Relaxed structures: Y3Sn7

One point defect at a time was put into Y3Sn7: Sn vacancy (site 1 of 4); Sn vacancy (site 2 of 4); Sn vacancy (site 3 of 4). The perfect cell has 30 atoms. Its lattice was held, and the atoms relaxed.

Y3Sn7 (Cmmm), relaxed in r2SCAN+D3(BJ)-ATM:
{"group": "Cmmm", "cell": {"a": 4.363, "b": 26.655, "c": 4.415}, "sites": [["Sn", "2c", 0, 0.5, 0.5], ["Sn", "4i", 0, 0.2127, 0], ["Sn", "4i", 0, 0.4036, 0], ["Sn", "4j", 0, 0.0956, 0.5], ["Y", "2a", 0, 0, 0], ["Y", "4j", 0, 0.3121, 0.5]]}

A neutral Sn vacancy (site 1 of 4) in Y3Sn7 (Cmmm), 30-atom cell, relaxed in r2SCAN:
{"group": "C2/m", "cell": {"a": 9.891, "b": 26.829, "c": 6.233, "beta": 109.05}, "sites": [["Sn", "4g", 0, 0.096, 0], ["Sn", "4g", 0, 0.2864, 0], ["Sn", "4h", 0, 0.0953, 0.5], ["Sn", "4i", 0.1706, 0, 0.8363], ["Sn", "8j", 0.1633, 0.4074, 0.8278], ["Sn", "8j", 0.1635, 0.4064, 0.336], ["Sn", "8j", 0.1661, 0.2127, 0.3336], ["Y", "2b", 0, 0.5, 0], ["Y", "4h", 0, 0.3111, 0.5], ["Y", "4i", 0.1642, 0, 0.3329], ["Y", "8j", 0.1706, 0.186, 0.8366]]}

A neutral Sn vacancy (site 1 of 4) in Y3Sn7 (Cmmm), 30-atom cell, relaxed in PBEsol:
{"group": "C2/m", "cell": {"a": 9.813, "b": 26.182, "c": 6.191, "beta": 108.87}, "sites": [["Sn", "4g", 0, 0.4036, 0], ["Sn", "4h", 0, 0.2119, 0.5], ["Sn", "4h", 0, 0.4031, 0.5], ["Sn", "4i", 0.1696, 0.5, 0.3354], ["Sn", "8j", 0.1634, 0.0938, 0.3287], ["Sn", "8j", 0.1638, 0.0945, 0.8354], ["Sn", "8j", 0.1662, 0.2887, 0.8333], ["Y", "2c", 0, 0, 0.5], ["Y", "4g", 0, 0.1902, 0], ["Y", "4i", 0.1652, 0.5, 0.833], ["Y", "8j", 0.1701, 0.3124, 0.336]]}

A neutral Sn vacancy (site 1 of 4) in Y3Sn7 (Cmmm), 30-atom cell, relaxed in r2SCAN+D3(BJ)-ATM:
{"group": "C2/m", "cell": {"a": 9.849, "b": 26.655, "c": 6.207, "beta": 109.04}, "sites": [["Sn", "4g", 0, 0.4046, 0], ["Sn", "4h", 0, 0.2134, 0.5], ["Sn", "4h", 0, 0.4039, 0.5], ["Sn", "4i", 0.1703, 0.5, 0.3361], ["Sn", "8j", 0.1633, 0.0927, 0.3277], ["Sn", "8j", 0.1635, 0.0937, 0.8359], ["Sn", "8j", 0.1661, 0.2875, 0.8336], ["Y", "2c", 0, 0, 0.5], ["Y", "4g", 0, 0.189, 0], ["Y", "4i", 0.1648, 0.5, 0.8332], ["Y", "8j", 0.1705, 0.3138, 0.3365]]}

A neutral Sn vacancy (site 2 of 4) in Y3Sn7 (Cmmm), 30-atom cell, relaxed in r2SCAN:
29
Lattice="-4.3811 0 4.434 8.7623 0 4.434 -2.1906 13.4146 -4.434" pbc="T T T"
Sn -2.191 10.864 -2.217
Sn -0.004 13.402 -2.212
Sn 0.036 5.777 -0.06
Y 0.005 0.039 -0.007
Sn -2.329 7.434 0.024
Sn 2.191 7.8 0
Sn -4.381 10.821 0
Sn -0.026 10.84 0.012
Sn 4.407 10.84 -0.012
Sn 0 2.551 2.217
Sn 4.367 2.624 2.238
Y -2.113 5.059 2.218
Y 2.113 5.059 2.216
Y 6.572 5.058 2.217
Y 0 8.365 2.217
Y 4.437 8.365 2.182
Sn -2.208 10.849 2.22
Sn 2.208 10.849 2.214
Sn 4.385 13.402 2.212
Y -4.437 8.365 2.252
Y -0.005 0.039 4.441
Y 4.381 0.003 4.434
Sn -2.191 2.599 4.434
Sn 2.207 2.636 4.441
Sn 6.555 2.636 4.427
Sn 2.329 7.434 4.41
Sn -0.036 5.777 4.494
Sn 4.395 2.624 6.63
Sn 2.191 0.02 6.651

A neutral Sn vacancy (site 2 of 4) in Y3Sn7 (Cmmm), 30-atom cell, relaxed in PBEsol:
29
Lattice="-4.3588 0 4.3961 8.7176 0 4.3961 -2.1794 13.0909 -4.3961" pbc="T T T"
Sn -2.179 10.565 -2.198
Sn -0.001 13.086 -2.196
Sn 0.026 5.581 -0.05
Y 0.001 0.031 -0.002
Sn -2.28 7.353 0.019
Sn 2.179 7.623 0
Sn -4.359 10.539 0
Sn -0.027 10.548 0.01
Sn 4.386 10.548 -0.01
Y 2.179 13.083 0
Sn 0 2.518 2.198
Sn 4.351 2.572 2.213
Y -2.117 4.97 2.193
Y 2.117 4.97 2.203
Y 6.538 4.973 2.198
Y -4.401 8.13 2.222
Y 0 8.13 2.198
Y 4.401 8.13 2.175
Sn -2.197 10.556 2.203
Sn 2.197 10.556 2.193
Sn 4.36 13.086 2.196
Y -0.001 0.031 4.398
Sn -2.179 2.558 4.396
Sn 2.195 2.586 4.403
Sn 6.522 2.586 4.389
Sn -0.026 5.581 4.446
Sn 2.28 7.353 4.377
Sn 2.179 0.013 6.594
Sn 4.367 2.572 6.579

A neutral Sn vacancy (site 2 of 4) in Y3Sn7 (Cmmm), 30-atom cell, relaxed in r2SCAN+D3(BJ)-ATM:
29
Lattice="-4.3633 0 4.4151 8.7266 0 4.4151 -2.1817 13.3277 -4.4151" pbc="T T T"
Sn -2.182 10.789 -2.208
Sn -0.004 13.318 -2.203
Sn 0.034 5.732 -0.057
Y 0.004 0.037 -0.007
Sn -2.319 7.398 0.024
Sn 2.182 7.752 0
Sn -4.363 10.747 0
Sn -0.025 10.765 0.012
Sn 4.389 10.765 -0.012
Sn 0 2.541 2.208
Sn 4.35 2.609 2.229
Y -2.112 5.031 2.206
Y 2.112 5.031 2.209
Y 6.545 5.031 2.208
Y -4.418 8.307 2.241
Y 0 8.308 2.208
Y 4.418 8.307 2.174
Sn -2.199 10.773 2.21
Sn 2.199 10.773 2.205
Sn 4.367 13.318 2.203
Y -0.004 0.037 4.422
Y 4.363 0 4.415
Sn -2.182 2.587 4.415
Sn 2.198 2.621 4.422
Sn 6.529 2.621 4.408
Sn 2.319 7.398 4.391
Sn -0.034 5.732 4.472
Sn 2.182 0.017 6.623
Sn 4.376 2.609 6.601

A neutral Sn vacancy (site 3 of 4) in Y3Sn7 (Cmmm), 30-atom cell, relaxed in r2SCAN:
29
Lattice="-4.3811 0 4.434 8.7623 0 4.434 -2.1906 13.4146 -4.434" pbc="T T T"
Sn 0.004 13.082 -2.301
Sn -2.191 10.9 -2.217
Sn -0.013 5.725 0.003
Sn -2.234 7.746 0.008
Sn 2.191 7.71 0
Sn 0.206 10.88 0.036
Sn 4.175 10.88 -0.036
Sn -2.242 10.83 1.864
Sn 0 2.531 2.217
Sn 4.363 2.577 2.218
Y -2.181 5.069 2.219
Y 2.181 5.069 2.215
Y 6.572 5.051 2.217
Y 0 8.394 2.217
Y 4.396 8.4 2.169
Sn 0 13.374 2.217
Y -4.396 8.4 2.265
Sn 4.377 13.082 2.301
Sn 2.242 10.83 2.57
Y 0.054 0.091 4.434
Y 4.381 0.096 4.434
Y 8.708 0.091 4.434
Sn -2.191 2.608 4.434
Sn 2.184 2.611 4.434
Sn 6.579 2.611 4.434
Sn 0.013 5.725 4.431
Sn 4.381 5.712 4.434
Sn 2.234 7.746 4.426
Sn 4.399 2.577 6.65

A neutral Sn vacancy (site 3 of 4) in Y3Sn7 (Cmmm), 30-atom cell, relaxed in PBEsol:
29
Lattice="-4.3588 0 4.3961 8.7176 0 4.3961 -2.1794 13.0909 -4.3961" pbc="T T T"
Sn 0.01 12.821 -2.276
Sn -2.179 10.605 -2.198
Y -0.053 0.093 0.008
Sn -0.01 5.542 0.005
Sn -2.215 7.589 0.001
Sn 2.179 7.563 0
Sn 0.279 10.583 0.017
Sn 4.08 10.583 -0.017
Sn -2.249 10.526 1.744
Sn 0 2.507 2.198
Sn 4.348 2.539 2.196
Y -2.175 4.987 2.199
Y 2.175 4.987 2.197
Y 6.538 4.968 2.198
Y -4.372 8.156 2.232
Y 0 8.161 2.198
Y 4.372 8.156 2.164
Sn 0 13.014 2.198
Sn 4.349 12.821 2.276
Sn 2.249 10.526 2.652
Y 0.053 0.093 4.388
Y 4.359 0.096 4.396
Sn -2.179 2.564 4.396
Sn 2.178 2.561 4.394
Sn 6.539 2.561 4.399
Sn 0.01 5.542 4.391
Sn 4.359 5.536 4.396
Sn 2.215 7.589 4.395
Sn 4.37 2.539 6.596

A neutral Sn vacancy (site 3 of 4) in Y3Sn7 (Cmmm), 30-atom cell, relaxed in r2SCAN+D3(BJ)-ATM:
29
Lattice="-4.3633 0 4.4151 8.7266 0 4.4151 -2.1817 13.3277 -4.4151" pbc="T T T"
Sn 0.005 13.003 -2.292
Sn -2.182 10.824 -2.208
Sn -0.013 5.682 0.003
Sn -2.224 7.702 0.007
Sn 2.182 7.666 0
Sn 0.214 10.804 0.034
Sn 4.149 10.804 -0.034
Sn -2.237 10.752 1.842
Sn 0 2.52 2.208
Sn 4.346 2.564 2.208
Y -2.173 5.042 2.209
Y 2.173 5.042 2.206
Y 6.545 5.024 2.208
Y 0 8.336 2.208
Y 4.378 8.343 2.163
Sn 0 13.282 2.208
Y -4.378 8.343 2.252
Sn 4.358 13.003 2.292
Sn 2.237 10.752 2.573
Y 0.054 0.09 4.413
Y 4.363 0.095 4.415
Y 8.673 0.09 4.417
Sn -2.182 2.595 4.415
Sn 2.176 2.597 4.415
Sn 6.551 2.597 4.416
Sn 0.013 5.682 4.412
Sn 4.363 5.67 4.415
Sn 2.224 7.702 4.408
Sn 4.381 2.564 6.622
